Relaxed structures from a DFT study of Mn on B's site at the coherent twin boundary on (111) in BP (F-43m)

They can include metastable forms and reference structures, such as a clean host or a free molecule. Learned potentials proposed many of the starting structures, and made any amorphous part.

A guest at one site (B167MnP168, charge -1, net moment 1 μB), relaxed in r2SCAN:
336
Lattice="9.6231 -5.5559 0 0 11.1118 0 0 0 36.7155" pbc="T T T"
P 4.812 -2.778 1.936
P 8.02 -2.778 1.936
P 0 0 1.936
P 3.208 0 1.936
P 6.416 0 1.936
P 1.604 2.778 1.936
P 4.812 2.778 1.936
P 8.02 2.778 1.936
P 0.001 5.556 1.936
P 3.208 5.556 1.936
P 6.416 5.556 1.936
P 1.604 8.334 1.936
B 6.416 -3.704 2.589
B 1.604 -0.926 2.59
B 4.812 -0.926 2.589
B 8.02 -0.926 2.589
B 0.001 1.852 2.59
B 3.208 1.852 2.589
B 6.416 1.852 2.589
B 1.604 4.63 2.589
B 4.812 4.63 2.589
B 8.02 4.63 2.59
B 0.001 7.408 2.589
B 3.209 7.408 2.589
P 6.416 -3.704 4.552
P 1.604 -0.926 4.553
P 4.812 -0.927 4.551
P 8.02 -0.926 4.551
P 0.001 1.852 4.553
P 3.208 1.852 4.552
P 6.416 1.852 4.551
P 1.604 4.63 4.551
P 4.812 4.629 4.551
P 8.02 4.63 4.553
P 0.001 7.408 4.552
P 3.209 7.408 4.551
B 8.02 -4.63 5.206
B 3.209 -1.852 5.205
B 6.417 -1.851 5.204
B 1.604 0.926 5.206
B 4.812 0.925 5.204
B 8.019 0.926 5.204
B 0.001 3.704 5.205
B 3.208 3.704 5.204
B 6.416 3.704 5.205
B 1.605 6.482 5.204
B 4.812 6.481 5.204
B 0.001 9.26 5.206
P 8.02 -4.63 7.168
P 3.21 -1.853 7.166
P 6.418 -1.852 7.164
P 1.604 0.926 7.168
P 4.812 0.924 7.164
P 8.019 0.927 7.164
P 0.001 3.706 7.166
P 3.207 3.704 7.164
P 6.414 3.703 7.166
P 1.605 6.483 7.164
P 4.813 6.48 7.164
P 0.001 9.26 7.168
B 4.817 -2.781 7.816
B 8.02 -2.777 7.82
B 0.001 0 7.825
B 3.209 -0.001 7.82
B 6.416 0 7.821
B 1.604 2.779 7.82
B 4.808 2.775 7.816
B 8.019 2.777 7.82
B 0.001 5.561 7.816
B 3.208 5.556 7.821
B 6.415 5.555 7.82
B 1.606 8.333 7.82
P 4.82 -2.782 9.799
P 8.021 -2.775 9.806
P 0.001 0 9.813
P 3.21 -0.003 9.807
P 6.416 0 9.81
P 1.603 2.781 9.807
P 4.805 2.774 9.8
P 8.017 2.778 9.807
P 0.001 5.564 9.8
P 3.208 5.556 9.81
P 6.414 5.553 9.807
P 1.608 8.333 9.806
B 8.017 -4.628 10.468
B 3.222 -1.86 10.451
B 6.418 -1.852 10.467
B 1.607 0.927 10.468
B 4.811 0.924 10.467
B 8.019 0.928 10.467
B 0.001 3.72 10.451
B 3.206 3.704 10.467
B 6.402 3.696 10.451
B 1.605 6.483 10.467
B 4.813 6.48 10.467
B 0.001 9.256 10.468
P 8.019 -4.63 12.429
P 3.223 -1.861 12.404
P 6.418 -1.853 12.432
P 1.605 0.926 12.429
P 4.811 0.924 12.432
P 8.019 0.928 12.432
P 0.001 3.721 12.404
P 3.206 3.703 12.432
P 6.402 3.696 12.404
P 1.605 6.484 12.432
P 4.814 6.48 12.432
P 0.001 9.259 12.429
B 1.632 -0.942 13.043
B 0.001 1.884 13.043
B 7.992 4.614 13.044
B 6.417 -3.705 13.085
B 4.814 -0.928 13.084
B 8.021 -0.923 13.084
B 3.207 1.851 13.085
B 6.413 1.851 13.084
B 1.604 4.633 13.084
B 4.81 4.627 13.084
B 0.001 7.409 13.085
B 3.211 7.407 13.084
P 1.68 -0.97 14.985
P 0.001 1.939 14.985
P 7.945 4.586 14.986
P 6.419 -3.706 15.052
P 4.827 -0.928 15.056
P 8.014 -0.912 15.056
P 6.407 1.84 15.056
P 3.206 1.85 15.052
P 1.61 4.644 15.056
P 4.798 4.628 15.056
P 0.001 7.411 15.052
P 3.217 7.396 15.056
B 4.816 -2.78 15.706
B 8.011 -2.755 15.702
B 3.232 -0.004 15.702
B 6.416 0 15.706
B 1.613 2.8 15.702
B 4.809 2.776 15.706
B 8.005 2.759 15.702
B 0.001 5.56 15.706
B 3.208 5.556 15.706
B 6.392 5.552 15.702
B 1.62 8.315 15.702
Mn 0.001 0 15.821
P 4.814 -2.779 17.676
P 8.023 -2.782 17.677
P 3.203 0 17.677
P 6.416 0 17.678
P 1.602 2.773 17.677
P 4.81 2.777 17.676
P 8.022 2.782 17.677
P 0 5.558 17.676
P 3.208 5.556 17.678
P 6.421 5.556 17.677
P 1.602 8.338 17.677
P 0 0 17.947
B 3.208 -1.852 18.332
B 6.419 -1.853 18.333
B 4.809 0.923 18.333
B 8.019 0.929 18.333
B 0 3.703 18.332
B 3.205 3.703 18.333
B 6.416 3.704 18.332
B 1.605 6.485 18.333
B 4.815 6.479 18.333
B 7.986 -4.611 18.398
B 1.637 0.945 18.398
B 0 9.221 18.398
P 7.994 -4.615 20.341
P 3.208 -1.852 20.3
P 6.414 -1.853 20.304
P 1.63 0.941 20.341
P 4.813 0.928 20.304
P 8.021 0.924 20.304
P 0 3.704 20.3
P 3.21 3.703 20.304
P 6.416 3.704 20.3
P 1.603 6.48 20.304
P 4.811 6.484 20.304
P 0.001 9.23 20.341
B 6.4 -3.695 20.989
B 1.607 -0.928 20.967
B 4.812 -0.925 20.958
B 8.019 -0.927 20.958
B 0 1.855 20.967
B 3.224 1.861 20.988
B 6.417 1.851 20.958
B 1.605 4.629 20.958
B 4.812 4.631 20.958
B 8.017 4.628 20.967
B 0 7.39 20.989
B 3.207 7.407 20.958
P 6.406 -3.698 22.94
P 1.607 -0.927 22.927
P 4.811 -0.926 22.924
P 8.02 -0.927 22.924
P 0.001 1.854 22.927
P 3.218 1.858 22.939
P 6.417 1.852 22.924
P 1.604 4.629 22.924
P 4.813 4.63 22.924
P 8.018 4.628 22.927
P 0 7.396 22.94
P 3.207 7.408 22.924
B 4.806 -2.775 23.589
B 8.018 -2.777 23.584
B 0 0 23.579
B 3.21 0.001 23.584
B 6.416 0 23.579
B 1.606 2.779 23.584
B 4.818 2.781 23.589
B 8.02 2.775 23.584
B 0 5.549 23.589
B 3.208 5.556 23.579
B 6.414 5.557 23.584
B 1.604 8.331 23.584
P 4.808 -2.776 25.547
P 8.019 -2.777 25.544
P 0.001 0 25.541
P 3.209 0 25.544
P 6.416 0 25.541
P 1.605 2.779 25.544
P 4.816 2.78 25.547
P 8.019 2.777 25.544
P 0.001 5.551 25.547
P 3.208 5.556 25.541
P 6.415 5.556 25.544
P 1.605 8.333 25.544
B 8.019 -4.63 26.199
B 3.206 -1.851 26.204
B 6.415 -1.852 26.2
B 1.605 0.926 26.199
B 4.813 0.926 26.2
B 8.02 0.925 26.2
B 0 3.702 26.204
B 3.209 3.704 26.2
B 6.418 3.705 26.204
B 1.604 6.48 26.2
B 4.811 6.482 26.2
B 0 9.259 26.199
P 8.02 -4.63 28.184
P 3.207 -1.852 28.187
P 6.416 -1.852 28.185
P 1.604 0.926 28.184
P 4.812 0.926 28.185
P 8.02 0.925 28.185
P 0 3.703 28.187
P 3.208 3.704 28.185
P 6.417 3.704 28.187
P 1.604 6.481 28.185
P 4.812 6.482 28.185
P 0 9.26 28.184
B 4.812 -2.778 28.845
B 8.019 -2.778 28.845
B 0 0 28.844
B 3.208 0 28.845
B 6.416 0 28.845
B 1.605 2.777 28.845
B 4.812 2.778 28.845
B 8.02 2.778 28.845
B 0.001 5.555 28.845
B 3.208 5.556 28.845
B 6.416 5.556 28.845
B 1.604 8.333 28.845
P 4.812 -2.778 30.804
P 8.019 -2.778 30.804
P 0 0 30.803
P 3.208 0 30.804
P 6.416 0 30.804
P 1.605 2.778 30.804
P 4.812 2.778 30.804
P 8.02 2.778 30.804
P 0 5.556 30.804
P 3.208 5.556 30.804
P 6.416 5.556 30.804
P 1.604 8.333 30.804
B 6.416 -3.704 31.458
B 1.604 -0.926 31.458
B 4.812 -0.926 31.458
B 8.02 -0.926 31.458
B 0.001 1.852 31.458
B 3.208 1.852 31.458
B 6.416 1.852 31.458
B 1.604 4.63 31.458
B 4.812 4.63 31.458
B 8.02 4.63 31.458
B 0.001 7.408 31.458
B 3.208 7.408 31.458
P 6.416 -3.704 33.42
P 1.604 -0.926 33.419
P 4.812 -0.926 33.419
P 8.02 -0.926 33.419
P 0 1.852 33.419
P 3.208 1.852 33.42
P 6.416 1.852 33.419
P 1.604 4.63 33.419
P 4.812 4.63 33.419
P 8.02 4.63 33.419
P 0 7.408 33.42
P 3.208 7.408 33.419
B 8.02 -4.63 34.074
B 3.208 -1.852 34.073
B 6.416 -1.852 34.074
B 1.604 0.926 34.074
B 4.812 0.926 34.074
B 8.02 0.926 34.074
B 0.001 3.704 34.073
B 3.208 3.704 34.074
B 6.416 3.704 34.073
B 1.604 6.482 34.074
B 4.812 6.482 34.074
B 0.001 9.26 34.074
P 8.02 -4.63 36.036
P 3.208 -1.852 36.036
P 6.416 -1.852 36.035
P 1.604 0.926 36.036
P 4.812 0.926 36.035
P 8.02 0.926 36.035
P 0 3.704 36.036
P 3.208 3.704 36.035
P 6.416 3.704 36.035
P 1.604 6.482 36.035
P 4.812 6.482 36.035
P 0 9.26 36.036
B 4.812 -2.778 36.689
B 8.02 -2.778 36.689
B 0.001 0 36.689
B 3.208 0 36.689
B 6.416 0 36.689
B 1.604 2.778 36.689
B 4.812 2.778 36.689
B 8.02 2.778 36.689
B 0.001 5.556 36.689
B 3.208 5.556 36.689
B 6.416 5.556 36.689
B 1.604 8.334 36.689

A guest at one site (B167MnP168, charge -1, net moment 5 μB), relaxed in r2SCAN:
336
Lattice="9.6231 -5.5559 0 0 11.1118 0 0 0 36.7155" pbc="T T T"
P 4.802 -2.772 1.916
P 8.016 -2.778 1.927
P 0 0 1.935
P 3.209 0.003 1.927
P 6.415 0 1.931
P 1.607 2.778 1.927
P 4.821 2.784 1.916
P 8.021 2.776 1.927
P 0 5.545 1.916
P 3.208 5.556 1.931
P 6.414 5.559 1.927
P 1.602 8.332 1.927
B 6.398 -3.693 2.56
B 1.606 -0.927 2.586
B 4.809 -0.924 2.582
B 8.019 -0.928 2.582
B 0 1.855 2.586
B 3.225 1.863 2.56
B 6.418 1.854 2.582
B 1.604 4.628 2.582
B 4.814 4.632 2.582
B 8.017 4.629 2.586
B 0 7.388 2.56
B 3.205 7.409 2.582
P 6.396 -3.692 4.513
P 4.809 -0.923 4.549
P 8.018 -0.929 4.549
P 3.227 1.864 4.513
P 6.419 1.853 4.549
P 1.605 4.627 4.549
P 4.814 4.633 4.549
P 0 7.386 4.513
P 3.204 7.409 4.549
P 1.604 -0.926 4.553
P 0 1.853 4.553
P 8.019 4.63 4.553
B 7.982 -4.608 5.161
B 3.207 -1.851 5.207
B 6.41 -1.848 5.201
B 1.641 0.948 5.161
B 4.817 0.93 5.201
B 8.02 0.92 5.201
B 0 3.704 5.207
B 3.214 3.708 5.201
B 6.416 3.705 5.207
B 1.604 6.476 5.201
B 4.806 6.486 5.201
B 0 9.217 5.161
P 7.829 -4.52 7.093
P 1.794 1.036 7.093
P 0 9.041 7.093
P 3.203 -1.849 7.175
P 6.392 -1.823 7.175
P 4.848 0.933 7.175
P 8.006 0.892 7.175
P 0 3.699 7.176
P 3.231 3.733 7.175
P 6.421 3.707 7.176
P 1.617 6.448 7.175
P 4.775 6.488 7.175
B 4.804 -2.774 7.826
B 7.978 -2.733 7.825
B 3.267 0.014 7.825
B 6.415 0.001 7.826
B 8.001 2.721 7.825
B 1.645 2.823 7.825
B 4.819 2.783 7.826
B 0 5.548 7.826
B 3.208 5.556 7.826
B 6.356 5.57 7.825
B 1.622 8.277 7.825
Mn 0 0 7.866
P 4.81 -2.776 9.819
P 8.013 -2.782 9.821
P 3.207 0.008 9.821
P 6.415 0.001 9.821
P 1.61 2.774 9.821
P 4.814 2.78 9.819
P 8.026 2.775 9.821
P 0 5.554 9.819
P 3.208 5.556 9.821
P 6.416 5.564 9.821
P 1.597 8.331 9.821
P 0 0.001 10.073
B 7.994 -4.615 10.544
B 6.415 -1.852 10.485
B 3.205 -1.85 10.477
B 1.629 0.941 10.544
B 4.812 0.927 10.485
B 8.02 0.926 10.485
B 0 3.701 10.477
B 3.208 3.704 10.485
B 6.418 3.706 10.477
B 1.603 6.482 10.485
B 4.811 6.483 10.485
B 0 9.231 10.544
P 3.206 -1.851 12.444
P 0 3.703 12.444
P 6.417 3.705 12.444
P 7.994 -4.615 12.484
P 6.412 -1.851 12.451
P 1.629 0.941 12.484
P 4.814 0.929 12.451
P 8.021 0.923 12.451
P 3.211 3.705 12.451
P 1.602 6.479 12.451
P 4.81 6.485 12.451
P 0 9.232 12.484
B 6.401 -3.695 13.132
B 1.607 -0.927 13.112
B 4.81 -0.924 13.103
B 8.019 -0.928 13.103
B 0 1.856 13.112
B 3.223 1.861 13.132
B 6.418 1.853 13.103
B 1.605 4.628 13.103
B 4.813 4.632 13.103
B 8.017 4.629 13.112
B 0 7.391 13.132
B 3.205 7.409 13.103
P 6.406 -3.698 15.084
P 1.606 -0.927 15.072
P 4.81 -0.925 15.069
P 8.019 -0.927 15.069
P 0 1.855 15.072
P 3.217 1.858 15.084
P 6.417 1.853 15.069
P 1.604 4.629 15.069
P 4.813 4.631 15.069
P 8.017 4.629 15.072
P 0 7.397 15.084
P 3.206 7.409 15.069
B 4.806 -2.774 15.734
B 8.017 -2.777 15.729
B 0 0 15.725
B 3.209 0.002 15.729
B 6.415 0 15.723
B 1.606 2.779 15.729
B 4.817 2.782 15.734
B 8.02 2.776 15.729
B 0 5.55 15.734
B 3.208 5.556 15.723
B 6.414 5.558 15.729
B 1.604 8.332 15.729
P 4.808 -2.775 17.692
P 8.019 -2.777 17.69
P 0 0.001 17.687
P 3.208 0.001 17.69
P 6.415 0.001 17.687
P 1.604 2.779 17.69
P 4.815 2.781 17.692
P 8.019 2.778 17.69
P 0 5.552 17.692
P 3.208 5.556 17.687
P 6.415 5.556 17.69
P 1.604 8.334 17.69
B 8.019 -4.629 18.343
B 3.206 -1.851 18.348
B 6.414 -1.851 18.344
B 1.604 0.927 18.343
B 4.813 0.927 18.344
B 8.019 0.925 18.344
B 0 3.703 18.348
B 3.209 3.705 18.344
B 6.417 3.705 18.348
B 1.604 6.481 18.344
B 4.81 6.483 18.344
B 0 9.26 18.343
P 8.019 -4.629 20.305
P 3.207 -1.851 20.307
P 6.415 -1.851 20.305
P 1.604 0.926 20.305
P 4.812 0.927 20.305
P 8.019 0.926 20.305
P 0 3.703 20.307
P 3.208 3.705 20.305
P 6.416 3.705 20.307
P 1.604 6.482 20.305
P 4.811 6.483 20.305
P 0 9.261 20.305
B 6.415 -3.703 20.96
B 1.603 -0.925 20.961
B 4.811 -0.925 20.961
B 8.019 -0.926 20.961
B 0 1.852 20.961
B 3.208 1.853 20.96
B 6.416 1.852 20.961
B 1.604 4.63 20.961
B 4.812 4.631 20.961
B 8.02 4.631 20.961
B 0 7.408 20.96
B 3.207 7.408 20.961
P 6.415 -3.703 22.921
P 1.603 -0.925 22.922
P 4.812 -0.925 22.922
P 8.019 -0.926 22.922
P 0 1.852 22.922
P 3.208 1.853 22.921
P 6.416 1.852 22.922
P 1.604 4.63 22.922
P 4.812 4.631 22.922
P 8.02 4.631 22.922
P 0 7.408 22.921
P 3.208 7.408 22.922
B 4.811 -2.778 23.576
B 8.019 -2.778 23.576
B 0 0 23.577
B 3.208 0.001 23.576
B 6.415 0 23.576
B 1.604 2.778 23.576
B 4.811 2.778 23.576
B 8.019 2.778 23.576
B 0 5.556 23.576
B 3.208 5.556 23.576
B 6.415 5.556 23.576
B 1.604 8.334 23.576
P 4.812 -2.777 25.536
P 8.019 -2.777 25.536
P 0 0.001 25.537
P 3.208 0.001 25.536
P 6.415 0.001 25.536
P 1.604 2.778 25.536
P 4.812 2.778 25.536
P 8.019 2.778 25.536
P 0 5.556 25.536
P 3.208 5.556 25.536
P 6.415 5.556 25.536
P 1.604 8.334 25.536
B 8.019 -4.629 26.192
B 3.208 -1.852 26.192
B 6.415 -1.852 26.192
B 1.604 0.926 26.192
B 4.811 0.926 26.192
B 8.019 0.926 26.192
B 0 3.704 26.192
B 3.208 3.704 26.192
B 6.415 3.704 26.192
B 1.604 6.482 26.192
B 4.811 6.482 26.192
B 0 9.26 26.192
P 8.019 -4.629 28.177
P 3.208 -1.852 28.177
P 6.415 -1.852 28.177
P 1.604 0.926 28.177
P 4.811 0.926 28.177
P 8.019 0.926 28.177
P 0 3.704 28.177
P 3.208 3.704 28.177
P 6.415 3.704 28.177
P 1.604 6.482 28.177
P 4.811 6.482 28.177
P 0 9.26 28.177
B 4.812 -2.777 28.836
B 8.019 -2.778 28.836
B 0 0 28.835
B 3.208 0.001 28.836
B 6.415 0 28.836
B 1.604 2.778 28.836
B 4.812 2.778 28.836
B 8.019 2.778 28.836
B 0 5.556 28.836
B 3.208 5.556 28.836
B 6.415 5.556 28.836
B 1.604 8.334 28.836
P 4.811 -2.778 30.795
P 8.019 -2.778 30.795
P 0 0 30.794
P 3.207 0.001 30.795
P 6.415 0 30.795
P 1.604 2.778 30.795
P 4.811 2.778 30.795
P 8.019 2.778 30.795
P 0 5.556 30.795
P 3.208 5.556 30.795
P 6.415 5.556 30.795
P 1.604 8.334 30.795
B 6.415 -3.703 31.449
B 1.603 -0.925 31.447
B 4.812 -0.925 31.448
B 8.019 -0.926 31.448
B 0 1.852 31.447
B 3.208 1.852 31.449
B 6.416 1.852 31.448
B 1.604 4.63 31.448
B 4.811 4.631 31.448
B 8.02 4.631 31.447
B 0 7.408 31.449
B 3.208 7.408 31.448
P 6.415 -3.704 33.411
P 1.603 -0.925 33.409
P 4.811 -0.925 33.41
P 8.019 -0.926 33.41
P 0 1.851 33.409
P 3.208 1.852 33.411
P 6.416 1.852 33.41
P 1.604 4.63 33.41
P 4.812 4.631 33.41
P 8.02 4.631 33.409
P 0 7.408 33.411
P 3.207 7.408 33.41
B 8.02 -4.63 34.064
B 3.206 -1.85 34.06
B 6.415 -1.851 34.063
B 1.604 0.926 34.064
B 4.812 0.927 34.063
B 8.019 0.926 34.063
B 0 3.702 34.06
B 3.208 3.705 34.063
B 6.417 3.705 34.06
B 1.604 6.482 34.063
B 4.811 6.482 34.063
B 0 9.261 34.064
P 8.02 -4.63 36.028
P 6.414 -1.851 36.026
P 3.205 -1.85 36.021
P 1.603 0.926 36.028
P 4.813 0.927 36.026
P 8.019 0.925 36.026
P 0 3.701 36.021
P 3.209 3.705 36.026
P 6.418 3.706 36.021
P 1.604 6.481 36.026
P 4.81 6.483 36.026
P 0 9.261 36.028
B 4.805 -2.774 36.672
B 8.019 -2.777 36.679
B 0 0.001 36.684
B 3.208 0.001 36.679
B 6.415 0.001 36.681
B 1.604 2.779 36.679
B 4.818 2.782 36.672
B 8.019 2.778 36.679
B 0 5.549 36.672
B 3.208 5.556 36.681
B 6.415 5.556 36.679
B 1.604 8.334 36.679

A guest at one site (B167MnP168, charge -1, net moment 1 μB), relaxed in r2SCAN:
336
Lattice="9.6231 -5.5559 0 0 11.1118 0 0 0 36.7155" pbc="T T T"
P 4.81 -2.777 1.929
P 8.018 -2.777 1.931
P 0 0.001 1.933
P 3.207 0.001 1.933
P 6.414 0.001 1.929
P 1.604 2.778 1.933
P 4.812 2.779 1.931
P 8.02 2.779 1.929
P -0.001 5.555 1.929
P 3.208 5.555 1.929
P 6.416 5.557 1.929
P 1.604 8.333 1.931
B 6.413 -3.702 2.581
B 1.604 -0.926 2.587
B 4.812 -0.926 2.584
B 8.016 -0.924 2.581
B -0.001 1.853 2.587
B 3.208 1.853 2.587
B 6.418 1.854 2.581
B 1.604 4.631 2.584
B 4.814 4.632 2.581
B 8.019 4.63 2.584
B 0 7.405 2.581
B 3.207 7.405 2.581
P 6.412 -3.702 4.544
P 4.812 -0.926 4.547
P 8.016 -0.924 4.544
P 6.418 1.854 4.544
P 1.604 4.631 4.547
P 4.815 4.632 4.544
P 8.019 4.63 4.547
P 0 7.405 4.544
P 3.207 7.405 4.544
P 1.604 -0.926 4.551
P -0.001 1.853 4.551
P 3.208 1.853 4.551
B 8.011 -4.626 5.194
B 6.414 -1.851 5.202
B 9.616 -1.847 5.194
B 1.604 0.927 5.21
B 4.819 0.93 5.194
B 8.019 0.927 5.201
B 3.215 3.709 5.194
B 6.416 3.705 5.202
B 1.604 6.482 5.202
B 4.811 6.482 5.201
B -0.001 9.252 5.194
B 3.208 9.252 5.194
P 6.418 -1.853 7.169
P 9.619 -1.842 7.152
P 1.604 0.926 7.178
P 4.821 0.925 7.153
P 8.019 0.927 7.167
P 3.211 3.714 7.152
P 6.412 3.703 7.169
P 9.617 3.697 7.153
P 1.604 6.485 7.169
P 4.811 6.482 7.167
P 8.009 6.481 7.153
P 3.214 9.253 7.153
B 8.023 -2.78 7.818
B 3.238 -0.017 7.786
B 6.421 0 7.825
B 9.621 0.006 7.825
B 1.604 2.814 7.785
B 4.807 2.776 7.819
B 8.016 2.774 7.825
B 9.592 5.539 7.786
B 3.21 5.562 7.825
B 6.41 5.556 7.825
B 1.604 8.339 7.819
B 4.815 8.33 7.825
P 3.288 -0.046 9.745
P 1.604 2.872 9.744
P 9.542 5.51 9.745
P 8.022 -2.779 9.809
P 6.433 0 9.817
P 9.615 0.016 9.817
P 4.809 2.777 9.809
P 8.01 2.764 9.817
P 3.215 5.572 9.817
P 6.398 5.556 9.817
P 1.604 8.338 9.809
P 4.82 8.32 9.817
B 6.419 -1.854 10.47
B 9.613 -1.828 10.466
B 4.837 0.923 10.466
B 8.019 0.926 10.476
B 3.217 3.728 10.466
B 6.411 3.702 10.47
B 9.607 3.684 10.466
B 1.604 6.487 10.47
B 4.811 6.482 10.476
B 7.994 6.479 10.466
B 3.223 9.24 10.466
Mn 1.603 0.927 10.581
P 8.023 -4.63 12.438
P 6.418 -1.853 12.437
P 3.205 -1.848 12.438
P 4.807 0.926 12.438
P 8.019 0.926 12.442
P 0.002 3.7 12.438
P 3.205 3.7 12.438
P 6.413 3.703 12.437
P 1.604 6.485 12.437
P 4.811 6.482 12.442
P 0.002 9.264 12.438
P 1.604 0.926 12.706
B 6.418 -3.706 13.096
B 4.811 -0.926 13.092
B 8.022 -0.927 13.096
B 6.413 1.85 13.096
B 1.604 4.63 13.092
B 4.808 4.629 13.096
B 8.019 4.63 13.092
B -0.001 7.412 13.096
B 3.208 7.412 13.096
B 9.59 -3.685 13.158
B 3.241 1.871 13.158
B 1.604 10.148 13.159
P 6.415 -3.702 15.066
P 9.598 -3.689 15.101
P 4.812 -0.926 15.061
P 8.017 -0.926 15.066
P 3.233 1.867 15.101
P 6.416 1.854 15.066
P 1.604 4.63 15.061
P 4.813 4.63 15.066
P 8.019 4.63 15.061
P 0.001 7.407 15.066
P 3.206 7.407 15.066
P 1.604 10.157 15.101
B 4.81 -2.778 15.719
B 3.211 -0.002 15.727
B 6.415 0.001 15.719
B 1.604 2.782 15.727
B 8.02 2.778 15.719
B -0.001 5.555 15.719
B 3.208 5.555 15.719
B 6.416 5.557 15.719
B 9.62 5.554 15.727
B 8.004 -2.769 15.75
B 4.826 2.787 15.75
B 1.604 8.317 15.75
P 4.811 -2.777 17.685
P 8.009 -2.772 17.701
P 3.21 -0.001 17.689
P 6.414 0.001 17.685
P 1.604 2.781 17.688
P 4.821 2.784 17.701
P 8.02 2.779 17.685
P 0 5.555 17.685
P 3.207 5.555 17.685
P 6.416 5.557 17.685
P 9.621 5.555 17.689
P 1.604 8.323 17.701
B 8.017 -4.629 18.345
B 9.621 -1.851 18.345
B 1.604 0.926 18.341
B 4.813 0.927 18.345
B 8.019 0.926 18.34
B 3.209 3.705 18.345
B 4.811 6.482 18.34
B 0 9.258 18.345
B 3.207 9.258 18.346
B 6.409 -1.848 18.351
B 6.421 3.708 18.351
B 1.604 6.475 18.351
P 8.018 -4.63 20.307
P 3.208 -1.852 20.307
P 6.411 -1.849 20.31
P 1.604 0.926 20.304
P 4.812 0.926 20.307
P 8.019 0.926 20.304
P 0 3.705 20.307
P 3.208 3.705 20.307
P 6.419 3.706 20.31
P 1.604 6.478 20.31
P 4.811 6.482 20.304
P -0.001 9.26 20.307
B 6.414 -3.703 20.961
B 1.604 -0.926 20.96
B 4.81 -0.925 20.965
B 8.018 -0.925 20.961
B 0 1.852 20.96
B 3.208 1.852 20.96
B 6.416 1.853 20.961
B 1.604 4.628 20.965
B 4.812 4.631 20.961
B 8.021 4.631 20.965
B 0 7.407 20.961
B 3.207 7.407 20.961
P 6.415 -3.704 22.923
P 1.604 -0.926 22.923
P 4.81 -0.925 22.925
P 8.019 -0.925 22.923
P 0 1.852 22.923
P 3.207 1.852 22.923
P 6.416 1.852 22.923
P 1.604 4.629 22.925
P 4.812 4.631 22.923
P 8.02 4.631 22.925
P 0 7.408 22.923
P 3.208 7.408 22.923
B 4.811 -2.778 23.578
B 8.019 -2.778 23.577
B 0 0.001 23.579
B 3.207 0.001 23.579
B 6.415 0 23.578
B 1.604 2.777 23.579
B 4.811 2.778 23.577
B 8.019 2.778 23.578
B 0 5.556 23.578
B 3.208 5.556 23.578
B 6.415 5.556 23.578
B 1.604 8.334 23.577
P 4.811 -2.778 25.539
P 8.019 -2.778 25.538
P 0 0.001 25.539
P 3.207 0.001 25.539
P 6.415 0 25.539
P 1.604 2.778 25.539
P 4.811 2.778 25.538
P 8.019 2.778 25.539
P 0 5.556 25.539
P 3.208 5.556 25.539
P 6.415 5.556 25.539
P 1.604 8.334 25.538
B 8.019 -4.63 26.194
B 3.207 -1.852 26.194
B 6.415 -1.852 26.194
B 1.604 0.926 26.196
B 4.811 0.926 26.194
B 8.019 0.926 26.195
B 0 3.704 26.194
B 3.207 3.704 26.194
B 6.415 3.704 26.194
B 1.604 6.482 26.194
B 4.811 6.482 26.195
B 0 9.26 26.194
P 8.019 -4.63 28.18
P 3.207 -1.852 28.18
P 6.415 -1.852 28.18
P 1.604 0.926 28.18
P 4.811 0.926 28.18
P 8.019 0.926 28.18
P 0 3.704 28.18
P 3.207 3.704 28.18
P 6.415 3.704 28.18
P 1.604 6.482 28.18
P 4.811 6.482 28.18
P 0 9.26 28.18
B 4.811 -2.778 28.839
B 8.019 -2.778 28.839
B 0 0 28.839
B 3.208 0 28.839
B 6.415 0 28.839
B 1.604 2.778 28.839
B 4.811 2.778 28.839
B 8.019 2.778 28.839
B 0 5.556 28.839
B 3.208 5.556 28.839
B 6.415 5.556 28.839
B 1.604 8.334 28.839
P 4.811 -2.778 30.798
P 8.019 -2.778 30.798
P 0 0 30.798
P 3.207 0 30.798
P 6.415 0 30.798
P 1.604 2.778 30.798
P 4.811 2.778 30.798
P 8.019 2.778 30.798
P 0 5.556 30.798
P 3.207 5.556 30.798
P 6.415 5.556 30.798
P 1.604 8.334 30.798
B 6.415 -3.704 31.452
B 1.604 -0.925 31.452
B 4.811 -0.926 31.452
B 8.019 -0.926 31.452
B 0 1.852 31.452
B 3.207 1.852 31.452
B 6.415 1.852 31.452
B 1.604 4.63 31.452
B 4.811 4.63 31.452
B 8.019 4.63 31.452
B 0 7.408 31.452
B 3.208 7.408 31.452
P 6.415 -3.704 33.414
P 1.604 -0.925 33.414
P 4.811 -0.926 33.414
P 8.019 -0.926 33.414
P 0 1.852 33.414
P 3.207 1.852 33.414
P 6.415 1.852 33.414
P 1.604 4.63 33.414
P 4.811 4.63 33.414
P 8.019 4.63 33.414
P 0 7.408 33.414
P 3.207 7.408 33.414
B 8.019 -4.629 34.067
B 3.207 -1.851 34.067
B 6.415 -1.851 34.067
B 1.604 0.926 34.068
B 4.811 0.927 34.067
B 8.019 0.926 34.067
B 0 3.704 34.067
B 3.207 3.704 34.067
B 6.415 3.704 34.067
B 1.604 6.482 34.067
B 4.811 6.482 34.067
B 0 9.261 34.067
P 8.019 -4.629 36.03
P 3.207 -1.851 36.03
P 6.415 -1.851 36.03
P 1.604 0.926 36.031
P 4.811 0.927 36.03
P 8.019 0.926 36.03
P 0 3.704 36.03
P 3.207 3.704 36.03
P 6.415 3.704 36.03
P 1.604 6.482 36.03
P 4.811 6.482 36.03
P 0 9.261 36.03
B 4.811 -2.777 36.682
B 8.019 -2.777 36.684
B 0 0.001 36.685
B 3.207 0.001 36.685
B 6.415 0.001 36.682
B 1.604 2.778 36.685
B 4.812 2.779 36.684
B 8.02 2.779 36.682
B 0 5.556 36.682
B 3.208 5.556 36.682
B 6.416 5.557 36.682
B 1.604 8.334 36.684
